Relaxed structures: C2/m NbAs2(001) on P63mc GaN(10-10)

4 cells of NbAs2(001) on 4 of GaN(10-10), with [110] along [0001]; the film is strained by +4.4% and −0.9% in the plane and −1.0% along its normal. The learned potential PET-MAD placed the film on the substrate, for up to three pairs of terminations. DFT then relaxed up to 6 Å on each side of the interface, with the rest of the substrate held and the rest of the film rigid, and the same atoms of each slab alone.

The interface (32 As, 56 Ga, 56 N and 16 Nb atoms), relaxed in r2SCAN+rVV10:
160
Lattice="0 5.1828 0 -12.7295 0 0 0 0 44.8" pbc="T T F"
N -9.547 3.224 6.835
N -6.364 3.224 6.835
N -3.182 3.224 6.835
N 0 3.224 6.835
Ga -9.548 5.015 7.099
Ga -6.366 5.015 7.099
Ga -3.183 5.015 7.099
Ga -0.001 5.015 7.099
Ga -11.137 2.605 7.64
Ga -7.954 2.605 7.64
Ga -4.772 2.605 7.64
Ga -1.59 2.605 7.64
N -11.139 0.658 7.714
N -7.957 0.658 7.714
N -4.774 0.658 7.714
N -1.592 0.658 7.714
N -11.137 3.223 9.56
N -7.955 3.223 9.56
N -4.773 3.223 9.56
N -1.59 3.223 9.56
Ga -11.139 5.163 9.614
Ga -7.957 5.163 9.614
Ga -4.774 5.163 9.614
Ga -1.592 5.163 9.614
N -9.549 0.646 10.478
N -6.367 0.646 10.478
N -3.184 0.646 10.478
N -0.002 0.646 10.478
Ga -9.546 2.606 10.468
Ga -6.364 2.606 10.468
Ga -3.181 2.606 10.468
Ga 0.001 2.606 10.468
Ga -9.547 0 12.316
Ga -6.365 0 12.316
Ga -3.182 0 12.316
Ga 0 0 12.316
N -9.547 3.23 12.316
N -6.365 3.23 12.316
N -3.182 3.23 12.316
N 0 3.23 12.316
N -11.138 0.639 13.235
N -7.956 0.639 13.235
N -4.774 0.639 13.235
N -1.591 0.639 13.235
Ga -11.138 2.591 13.235
Ga -7.956 2.591 13.235
Ga -4.774 2.591 13.235
Ga -1.591 2.591 13.235
Ga -11.138 0 15.073
Ga -7.956 0 15.073
Ga -4.774 0 15.073
Ga -1.591 0 15.073
N -11.138 3.23 15.073
N -7.956 3.23 15.073
N -4.774 3.23 15.073
N -1.591 3.23 15.073
N -9.547 0.639 15.991
N -6.365 0.639 15.991
N -3.182 0.639 15.991
N 0 0.639 15.991
Ga -9.547 2.591 15.991
Ga -6.365 2.591 15.991
Ga -3.182 2.591 15.991
Ga 0 2.591 15.991
Ga -9.547 0 17.829
Ga -6.365 0 17.829
Ga -3.182 0 17.829
Ga 0 0 17.829
N -9.547 3.23 17.829
N -6.365 3.23 17.829
N -3.182 3.23 17.829
N 0 3.23 17.829
N -11.138 0.639 18.747
N -7.956 0.639 18.747
N -4.774 0.639 18.747
N -1.591 0.639 18.747
Ga -11.138 2.591 18.747
Ga -7.956 2.591 18.747
Ga -4.774 2.591 18.747
Ga -1.591 2.591 18.747
Ga -7.967 0 20.585
Ga -4.77 0.025 20.586
Ga -1.582 0.016 20.59
N -11.127 3.218 20.576
N -7.984 3.229 20.6
N -4.815 3.26 20.564
N -1.603 3.251 20.554
Ga -11.147 5.168 20.597
Ga -3.211 2.635 21.43
Ga -0.008 2.571 21.442
N -12.727 0.626 21.528
N -9.547 0.612 21.525
N -6.371 0.668 21.493
N -3.178 0.693 21.487
Ga -9.568 2.562 21.538
Ga -6.39 2.618 21.505
N -0.018 3.219 23.223
N -3.269 3.376 23.218
Ga -6.336 0.067 23.321
Ga -3.12 0.131 23.36
N -9.607 3.152 23.409
N -6.412 3.293 23.353
Ga -9.54 5.128 23.361
Ga -0.004 5.153 23.42
Ga -1.68 2.76 24.033
N -4.747 0.73 24.222
Ga -4.799 2.729 24.21
N -7.922 0.649 24.285
N -1.573 0.828 24.319
Ga -11.303 2.36 24.324
N -11.107 0.386 24.356
Ga -8.004 2.645 24.385
Nb -10.538 4.044 26.133
Nb -4.27 1.051 26.238
Nb -7.546 5.048 26.182
Nb -0.984 2.08 26.37
As -3.291 3.496 26.599
As -6.502 2.462 26.699
As -0.198 4.792 26.788
As -9.71 1.339 26.887
As -5.622 5.174 28.229
As -2.45 1.188 28.321
As -11.926 2.594 28.253
As -8.806 3.945 28.267
Nb -7.917 1.294 28.82
Nb -4.736 2.543 28.796
Nb -1.581 3.798 28.817
Nb -11.093 5.153 28.829
As -0.288 0.093 30.683
As -9.812 1.415 30.705
As -6.617 2.718 30.688
As -3.467 3.991 30.688
As -4.24 1.167 31.068
As -1.058 2.463 31.068
As -10.605 3.758 31.068
As -7.422 5.054 31.068
Nb -9.321 0.024 32.925
Nb -6.139 1.32 32.925
Nb -2.957 2.616 32.925
Nb -12.504 3.911 32.925
As -2.093 0.024 33.457
As -11.64 1.319 33.457
As -8.458 2.615 33.457
As -5.276 3.911 33.457
As -7.572 0.257 35.037
As -4.39 1.553 35.037
As -1.207 2.848 35.037
As -10.754 4.144 35.037
Nb -0.337 0.246 35.512
Nb -9.884 1.542 35.512
Nb -6.702 2.837 35.512
Nb -3.519 4.133 35.512
As -2.211 0.324 37.557
As -11.759 1.62 37.557
As -8.576 2.916 37.557
As -5.394 4.211 37.557
As -9.539 0.688 37.972
As -6.357 1.984 37.972
As -3.175 3.28 37.972
As -12.722 4.575 37.972

The strained slab of C2/m NbAs2(001) alone (32 As and 16 Nb atoms), relaxed in r2SCAN+rVV10:
48
Lattice="0 5.1828 0 -12.7295 0 0 0 0 25.6" pbc="T T F"
As -9.571 0.418 7.049
As -6.389 1.713 7.049
As -3.206 3.009 7.049
As -0.024 4.305 7.049
Nb -4.021 0.301 7.38
Nb -0.838 1.597 7.38
Nb -10.386 2.892 7.38
Nb -7.203 4.188 7.38
As -2.565 1.287 9.202
As -12.112 2.582 9.203
As -8.93 3.878 9.203
As -5.748 5.174 9.203
Nb -11.27 0.052 9.341
Nb -8.088 1.348 9.341
Nb -4.906 2.643 9.341
Nb -1.723 3.939 9.341
As -0.413 0.136 11.25
As -9.96 1.431 11.25
As -6.777 2.727 11.25
As -3.595 4.023 11.25
As -4.395 1.231 11.658
As -1.212 2.527 11.658
As -10.759 3.823 11.658
As -7.577 5.118 11.658
Nb -9.476 0.088 13.515
Nb -6.294 1.384 13.515
Nb -3.111 2.68 13.515
Nb -12.658 3.976 13.515
As -2.248 0.088 14.047
As -11.795 1.383 14.047
As -8.613 2.679 14.047
As -5.43 3.975 14.047
As -7.727 0.321 15.627
As -4.544 1.617 15.627
As -1.362 2.913 15.627
As -10.909 4.208 15.627
Nb -0.492 0.31 16.101
Nb -10.039 1.606 16.101
Nb -6.857 2.902 16.101
Nb -3.674 4.197 16.101
As -2.366 0.389 18.147
As -11.913 1.684 18.147
As -8.731 2.98 18.147
As -5.549 4.276 18.147
As -9.694 0.753 18.561
As -6.512 2.048 18.561
As -3.329 3.344 18.561
As -0.147 4.64 18.561

The interface (32 As, 56 Ga, 56 N and 16 Nb atoms), relaxed in r2SCAN+rVV10:
160
Lattice="0 5.1828 0 -12.7295 0 0 0 0 44.8" pbc="T T F"
N -9.547 3.224 6.543
N -6.364 3.224 6.543
N -3.182 3.224 6.543
N 0 3.224 6.543
Ga -9.548 5.015 6.807
Ga -6.366 5.015 6.807
Ga -3.183 5.015 6.807
Ga -0.001 5.015 6.807
Ga -11.137 2.605 7.348
Ga -7.954 2.605 7.348
Ga -4.772 2.605 7.348
Ga -1.59 2.605 7.348
N -11.139 0.658 7.421
N -7.957 0.658 7.421
N -4.774 0.658 7.421
N -1.592 0.658 7.421
N -11.137 3.223 9.268
N -7.955 3.223 9.268
N -4.773 3.223 9.268
N -1.59 3.223 9.268
Ga -11.139 5.163 9.322
Ga -7.957 5.163 9.322
Ga -4.774 5.163 9.322
Ga -1.592 5.163 9.322
N -9.549 0.646 10.185
N -6.367 0.646 10.185
N -3.184 0.646 10.185
N -0.002 0.646 10.185
Ga -9.546 2.606 10.175
Ga -6.364 2.606 10.175
Ga -3.181 2.606 10.175
Ga 0.001 2.606 10.175
Ga -9.547 0 12.024
Ga -6.365 0 12.024
Ga -3.182 0 12.024
Ga 0 0 12.024
N -9.547 3.23 12.024
N -6.365 3.23 12.024
N -3.182 3.23 12.024
N 0 3.23 12.024
N -11.138 0.639 12.943
N -7.956 0.639 12.943
N -4.774 0.639 12.943
N -1.591 0.639 12.943
Ga -11.138 2.591 12.943
Ga -7.956 2.591 12.943
Ga -4.774 2.591 12.943
Ga -1.591 2.591 12.943
Ga -11.138 0 14.78
Ga -7.956 0 14.78
Ga -4.774 0 14.78
Ga -1.591 0 14.78
N -11.138 3.23 14.78
N -7.956 3.23 14.78
N -4.774 3.23 14.78
N -1.591 3.23 14.78
N -9.547 0.639 15.699
N -6.365 0.639 15.699
N -3.182 0.639 15.699
N 0 0.639 15.699
Ga -9.547 2.591 15.699
Ga -6.365 2.591 15.699
Ga -3.182 2.591 15.699
Ga 0 2.591 15.699
Ga -9.547 0 17.536
Ga -6.365 0 17.536
Ga -3.182 0 17.536
Ga 0 0 17.536
N -9.547 3.23 17.536
N -6.365 3.23 17.536
N -3.182 3.23 17.536
N 0 3.23 17.536
N -11.138 0.639 18.455
N -7.956 0.639 18.455
N -4.774 0.639 18.455
N -1.591 0.639 18.455
Ga -11.138 2.591 18.455
Ga -7.956 2.591 18.455
Ga -4.774 2.591 18.455
Ga -1.591 2.591 18.455
Ga -11.121 0.001 20.294
Ga -4.781 0.011 20.305
Ga -1.599 0.012 20.287
N -11.104 3.235 20.283
N -7.971 3.221 20.296
N -4.796 3.238 20.282
N -1.584 3.246 20.273
Ga -7.958 5.172 20.296
Ga -12.709 2.607 21.141
N -6.395 0.629 21.214
N -12.716 0.663 21.187
N -3.172 0.658 21.186
Ga -9.538 2.579 21.236
Ga -6.377 2.578 21.212
Ga -3.196 2.598 21.16
N -9.541 0.623 21.267
Ga -0.005 0.063 23.022
N -6.402 3.223 23.039
N -12.671 3.292 22.952
N -3.201 3.303 22.965
Ga -3.245 0.06 23.082
N -9.546 3.191 23.101
Ga -9.535 5.162 23.107
Ga -6.315 5.178 23.084
Ga -1.583 2.73 23.716
N -4.791 0.705 23.869
N -1.596 0.724 23.882
Ga -4.774 2.562 23.907
N -11.143 0.658 24.024
Ga -11.173 2.638 24.032
N -7.942 0.569 24.128
Ga -7.928 2.578 24.059
As -11.444 4.653 25.606
As -1.427 1.558 25.716
As -7.92 4.51 25.704
As -4.417 3.599 26.078
Nb -3.431 1.621 27.495
Nb -6.506 3.133 27.471
Nb -9.711 4.262 27.534
Nb -0.17 0.284 27.57
As -8.832 1.731 28.046
As -5.697 0.472 28.114
As -12.021 2.935 28.059
As -2.462 4.21 28.134
As -11.084 0.274 29.543
As -1.594 1.542 29.534
As -4.756 2.892 29.541
As -7.91 4.184 29.558
Nb -3.88 0.288 30.132
Nb -7.057 1.611 30.136
Nb -10.19 2.879 30.135
Nb -0.697 4.166 30.164
As -5.767 0.142 31.997
As -8.95 1.437 31.997
As -12.132 2.733 31.997
As -2.585 4.029 31.997
As -0.167 0.407 32.371
As -3.35 1.702 32.371
As -6.532 2.998 32.371
As -9.715 4.294 32.371
Nb -2.074 0.25 34.222
Nb -5.256 1.546 34.222
Nb -8.439 2.841 34.222
Nb -11.621 4.137 34.222
As -7.577 0.253 34.77
As -10.759 1.548 34.77
As -1.212 2.844 34.77
As -4.394 4.14 34.77
As -0.308 0.011 36.37
As -3.49 1.306 36.37
As -6.673 2.602 36.37
As -9.855 3.898 36.37
Nb -5.84 0.037 36.84
Nb -9.023 1.332 36.84
Nb -12.205 2.628 36.84
Nb -2.658 3.924 36.84
As -11.211 0.692 38.269
As -1.664 1.987 38.269
As -4.847 3.283 38.269
As -8.029 4.579 38.269

The strained slab of C2/m NbAs2(001) alone (32 As and 16 Nb atoms), relaxed in r2SCAN+rVV10:
48
Lattice="0 5.1828 0 -12.7295 0 0 0 0 25.6" pbc="T T F"
As -1.471 1.703 6.535
As -11.489 4.114 6.782
As -4.343 3.867 7.005
As -7.534 5.062 6.981
Nb -0.303 0.424 8.249
Nb -3.353 1.72 8.301
Nb -6.498 3.111 8.44
Nb -9.602 4.342 8.425
As -5.667 0.526 8.822
As -8.79 1.755 8.871
As -2.546 4.334 8.893
As -12.075 2.877 8.951
As -11.111 0.281 10.353
As -1.613 1.577 10.362
As -4.75 2.85 10.434
As -7.893 4.115 10.499
Nb -0.698 4.192 10.938
Nb -3.881 0.294 10.97
Nb -7.079 1.563 10.989
Nb -10.229 2.884 10.957
As -5.783 0.126 12.821
As -8.965 1.422 12.821
As -12.147 2.718 12.821
As -2.6 4.013 12.821
As -0.183 0.391 13.195
As -3.365 1.687 13.195
As -6.548 2.983 13.195
As -9.73 4.278 13.195
Nb -2.09 0.235 15.045
Nb -5.272 1.53 15.045
Nb -8.454 2.826 15.045
Nb -11.637 4.122 15.045
As -7.592 0.237 15.594
As -10.775 1.533 15.594
As -1.228 2.829 15.594
As -4.41 4.124 15.594
As -3.506 1.291 17.193
As -6.688 2.587 17.193
As -9.871 3.882 17.193
As -0.323 5.178 17.193
Nb -5.856 0.021 17.664
Nb -9.038 1.317 17.664
Nb -12.22 2.613 17.664
Nb -2.673 3.908 17.664
As -11.227 0.676 19.092
As -1.68 1.972 19.092
As -4.862 3.268 19.092
As -8.045 4.563 19.092

The interface (32 As, 56 Ga, 56 N and 16 Nb atoms), relaxed in r2SCAN+rVV10:
160
Lattice="0 5.1828 0 -12.7295 0 0 0 0 44.8" pbc="T T F"
N -9.547 3.224 7.073
N -6.364 3.224 7.073
N -3.182 3.224 7.073
N 0 3.224 7.073
Ga -9.548 5.015 7.337
Ga -6.366 5.015 7.337
Ga -3.183 5.015 7.337
Ga -0.001 5.015 7.337
Ga -11.137 2.605 7.877
Ga -7.954 2.605 7.877
Ga -4.772 2.605 7.877
Ga -1.59 2.605 7.877
N -11.139 0.658 7.951
N -7.957 0.658 7.951
N -4.774 0.658 7.951
N -1.592 0.658 7.951
N -11.137 3.223 9.798
N -7.955 3.223 9.798
N -4.773 3.223 9.798
N -1.59 3.223 9.798
Ga -11.139 5.163 9.852
Ga -7.957 5.163 9.852
Ga -4.774 5.163 9.852
Ga -1.592 5.163 9.852
N -9.549 0.646 10.715
N -6.367 0.646 10.715
N -3.184 0.646 10.715
N -0.002 0.646 10.715
Ga -9.546 2.606 10.705
Ga -6.364 2.606 10.705
Ga -3.181 2.606 10.705
Ga 0.001 2.606 10.705
Ga -9.547 0 12.554
Ga -6.365 0 12.554
Ga -3.182 0 12.554
Ga 0 0 12.554
N -9.547 3.23 12.554
N -6.365 3.23 12.554
N -3.182 3.23 12.554
N 0 3.23 12.554
N -11.138 0.639 13.473
N -7.956 0.639 13.473
N -4.774 0.639 13.473
N -1.591 0.639 13.473
Ga -11.138 2.591 13.473
Ga -7.956 2.591 13.473
Ga -4.774 2.591 13.473
Ga -1.591 2.591 13.473
Ga -11.138 0 15.31
Ga -7.956 0 15.31
Ga -4.774 0 15.31
Ga -1.591 0 15.31
N -11.138 3.23 15.31
N -7.956 3.23 15.31
N -4.774 3.23 15.31
N -1.591 3.23 15.31
N -9.547 0.639 16.229
N -6.365 0.639 16.229
N -3.182 0.639 16.229
N 0 0.639 16.229
Ga -9.547 2.591 16.229
Ga -6.365 2.591 16.229
Ga -3.182 2.591 16.229
Ga 0 2.591 16.229
Ga -9.547 0 18.066
Ga -6.365 0 18.066
Ga -3.182 0 18.066
Ga 0 0 18.066
N -9.547 3.23 18.066
N -6.365 3.23 18.066
N -3.182 3.23 18.066
N 0 3.23 18.066
N -11.138 0.639 18.985
N -7.956 0.639 18.985
N -4.774 0.639 18.985
N -1.591 0.639 18.985
Ga -11.138 2.591 18.985
Ga -7.956 2.591 18.985
Ga -4.774 2.591 18.985
Ga -1.591 2.591 18.985
Ga -11.133 0.003 20.825
Ga -1.599 0.006 20.83
N -11.13 3.234 20.804
N -7.935 3.228 20.816
N -4.781 3.229 20.838
N -1.621 3.234 20.818
Ga -7.951 5.176 20.811
Ga -4.767 5.181 20.821
N -9.506 0.636 21.727
N -0.002 0.643 21.684
Ga -9.544 2.579 21.694
Ga -6.366 2.588 21.739
Ga -0.007 2.583 21.697
N -6.361 0.638 21.763
N -3.215 0.638 21.765
Ga -3.188 2.588 21.756
N -9.527 3.246 23.508
N -0.013 3.263 23.49
Ga -12.712 0.022 23.577
Ga -3.126 0.013 23.631
N -6.386 3.233 23.62
N -3.199 3.254 23.622
Ga -9.587 5.178 23.589
Ga -6.36 5.176 23.571
N -11.121 0.708 24.33
Ga -11.154 2.573 24.343
N -1.569 0.656 24.385
Ga -1.545 2.533 24.43
Ga -8.024 2.597 24.466
Ga -4.771 2.68 24.521
N -7.92 0.589 24.558
N -4.797 0.706 24.566
As -5.175 0.5 26.425
As -7.662 0.394 26.481
As -11.389 3.536 26.604
As -1.086 3.01 26.767
As -8.5 2.594 26.896
As -5.069 3.337 27.02
As -2.078 5.164 27.046
As -11.593 0.912 27.153
Nb -7.149 3.83 28.741
Nb -0.795 1.27 28.847
Nb -10.38 2.454 28.811
Nb -3.941 5.064 28.797
As -6.281 1.191 29.425
As -9.448 5.081 29.409
As -3.097 2.52 29.462
As -12.622 3.843 29.507
As -8.513 2.641 30.84
As -5.362 3.9 30.848
As -2.182 0.027 30.884
As -11.716 1.323 30.91
Nb -7.653 0.008 31.474
Nb -4.471 1.303 31.474
Nb -1.289 2.599 31.474
Nb -10.836 3.895 31.474
As -9.553 0.162 33.33
As -6.37 1.458 33.33
As -3.188 2.753 33.33
As -0.005 4.049 33.33
As -0.812 1.225 33.726
As -10.359 2.52 33.726
As -7.177 3.816 33.726
As -3.994 5.112 33.726
Nb -5.866 0.042 35.643
Nb -2.683 1.337 35.643
Nb -12.231 2.633 35.643
Nb -9.048 3.929 35.643
As -11.389 0.112 35.799
As -8.206 1.408 35.799
As -5.024 2.704 35.799
As -1.842 3.999 35.799
Nb -9.88 0.938 37.669
Nb -6.697 2.234 37.669
Nb -3.515 3.529 37.669
Nb -0.333 4.825 37.669
As -4.354 0.838 37.953
As -1.171 2.133 37.953
As -10.719 3.429 37.953
As -7.536 4.725 37.953

The strained slab of C2/m NbAs2(001) alone (32 As and 16 Nb atoms), relaxed in r2SCAN+rVV10:
48
Lattice="0 5.1828 0 -12.7295 0 0 0 0 25.6" pbc="T T F"
As -4.042 0.628 7.019
As -0.862 1.923 7.019
As -10.411 3.218 7.019
As -7.227 4.515 7.019
As -11.364 0.992 7.543
As -8.182 2.288 7.543
As -4.998 3.584 7.543
As -1.815 4.879 7.543
Nb -0.547 1.15 9.481
Nb -10.095 2.445 9.481
Nb -6.912 3.741 9.48
Nb -3.729 5.037 9.48
As -6.041 1.152 10.015
As -2.859 2.448 10.015
As -12.406 3.744 10.015
As -9.223 5.039 10.015
As -11.495 1.29 11.538
As -8.312 2.586 11.538
As -5.13 3.882 11.538
As -1.947 5.177 11.538
Nb -4.256 1.275 12.085
Nb -1.073 2.571 12.085
Nb -10.62 3.866 12.085
Nb -7.438 5.162 12.085
As -9.337 0.134 13.941
As -6.155 1.429 13.941
As -2.972 2.725 13.941
As -12.519 4.021 13.941
As -0.596 1.196 14.337
As -10.143 2.492 14.337
As -6.961 3.788 14.337
As -3.779 5.083 14.337
Nb -5.65 0.013 16.254
Nb -2.468 1.309 16.254
Nb -12.015 2.604 16.254
Nb -8.833 3.9 16.254
As -11.173 0.084 16.41
As -7.991 1.38 16.41
As -4.808 2.675 16.41
As -1.626 3.971 16.41
Nb -9.664 0.91 18.28
Nb -6.482 2.205 18.28
Nb -3.3 3.501 18.28
Nb -0.117 4.797 18.28
As -4.138 0.809 18.564
As -0.956 2.105 18.564
As -10.503 3.401 18.564
As -7.321 4.696 18.564
